Relaxed surfaces of Hg3V2O6 (P21/c)

Miller indices refer to the conventional cell with roughly a = 4.9 Å, b = 3.6 Å, c = 20.5 Å, beta = 105.0°. A slab's termination, or an adsorbate's site, needn't be the most stable one. Unless it was free, the lattice is the bulk crystal's, which may come from another functional.

A (10-4) slab (18 Hg, 36 O and 12 V atoms), relaxed in r2SCAN:
66
Lattice="3.579 0 0 0 24.3593 0 0 0 27.4896" pbc="T T F"
O 2.603 3.39 7.493
O 2.765 15.569 7.493
O 2.538 0.84 8.283
O 2.831 13.02 8.283
V 2.588 2.496 8.787
V 2.78 14.676 8.787
Hg 0.659 11.63 9.058
Hg 1.13 23.809 9.058
O 0.787 2.543 9.439
O 1.002 14.723 9.439
Hg 1.9 9.477 9.856
Hg 3.468 21.656 9.856
O 2.577 3.758 10.374
O 2.792 15.938 10.374
Hg 2.995 7.138 10.45
Hg 2.373 19.317 10.45
V 0.793 3.847 10.918
V 0.996 16.026 10.918
O 0.784 5.561 11.12
O 1.006 17.741 11.12
O 2.492 0.62 11.284
O 2.876 12.8 11.284
O 2.945 10.311 12.17
O 2.423 22.49 12.17
O 0.791 3.196 12.403
O 0.999 15.376 12.403
V 2.893 11.971 12.649
V 2.476 24.151 12.649
Hg 0.581 8.799 13.218
Hg 1.209 20.979 13.218
O 1.112 12.01 13.26
O 0.678 24.189 13.26
Hg 1.79 6.521 13.745
Hg 0 18.701 13.745
O 2.467 1.033 14.23
O 2.901 13.212 14.23
Hg 2.998 4.243 14.271
Hg 2.37 16.423 14.271
V 0.686 1.071 14.84
V 1.103 13.251 14.84
O 2.788 9.846 15.086
O 2.58 22.026 15.086
O 0.634 2.732 15.32
O 1.156 14.911 15.32
O 0.703 0.243 16.206
O 1.087 12.422 16.206
O 2.795 7.481 16.37
O 2.573 19.661 16.37
V 2.786 9.196 16.572
V 2.583 21.375 16.572
Hg 0.584 5.905 17.04
Hg 1.206 18.084 17.04
O 1.002 9.284 17.115
O 0.787 21.464 17.115
Hg 1.679 3.566 17.634
Hg 0.111 15.745 17.634
O 2.792 10.499 18.051
O 2.577 22.679 18.051
Hg 2.92 1.412 18.432
Hg 2.449 13.592 18.432
V 0.991 10.546 18.703
V 0.799 22.726 18.703
O 0.748 0.022 19.206
O 1.041 12.202 19.206
O 0.976 9.653 19.997
O 0.814 21.832 19.997

A (100) slab (18 Hg, 36 O and 12 V atoms), relaxed in r2SCAN:
66
Lattice="3.579 0 0 0 20.5406 0 0 0 28.1339" pbc="T T F"
O 2.424 3.251 7.584
O 2.944 13.522 7.584
Hg 1.091 1.316 7.691
Hg 0.699 11.587 7.691
O 0.622 7.775 8.541
O 1.168 18.046 8.541
V 2.445 3.913 9.098
V 2.924 14.183 9.098
O 2.423 5.88 9.232
Hg 1.867 9.706 9.179
O 2.945 16.15 9.232
Hg 3.502 19.976 9.179
O 0.636 4.39 9.326
O 1.153 14.66 9.326
V 0.633 6.437 9.522
V 1.157 16.708 9.522
O 2.393 2.592 10.161
O 2.976 12.862 10.161
O 0.644 6.983 11.057
O 1.145 17.254 11.057
Hg 3.017 9.148 11.459
Hg 2.352 19.418 11.459
Hg 1.162 2.275 11.943
Hg 0.627 12.545 11.943
O 2.435 4.592 12.346
O 2.934 14.863 12.346
O 0.591 9.066 13.299
O 1.198 19.337 13.299
V 2.429 5.15 13.853
O 2.419 7.158 13.932
V 2.94 15.42 13.853
O 2.949 17.428 13.932
Hg 0 1.268 14.067
Hg 1.79 11.539 14.067
O 0.63 5.649 14.202
O 1.16 15.919 14.202
V 0.639 7.657 14.281
V 1.15 17.928 14.281
O 2.381 3.741 14.835
O 2.988 14.011 14.835
O 0.645 8.215 15.788
O 1.144 18.485 15.788
Hg 2.417 0.262 16.191
Hg 2.952 10.532 16.191
Hg 1.228 3.659 16.675
Hg 0.562 13.929 16.675
O 2.434 5.824 17.077
O 2.935 16.094 17.077
O 0.603 10.215 17.973
O 1.186 20.486 17.973
V 2.422 6.37 18.612
V 2.946 16.64 18.612
O 2.426 8.417 18.807
O 2.943 18.687 18.807
O 0.634 6.927 18.902
O 1.156 17.197 18.902
Hg 0.077 3.101 18.955
V 0.655 8.894 19.036
Hg 1.712 13.372 18.955
V 1.134 19.164 19.036
O 2.411 5.032 19.593
O 2.957 15.302 19.593
Hg 2.488 1.22 20.443
Hg 2.88 11.491 20.443
O 0.635 9.556 20.549
O 1.155 19.826 20.549
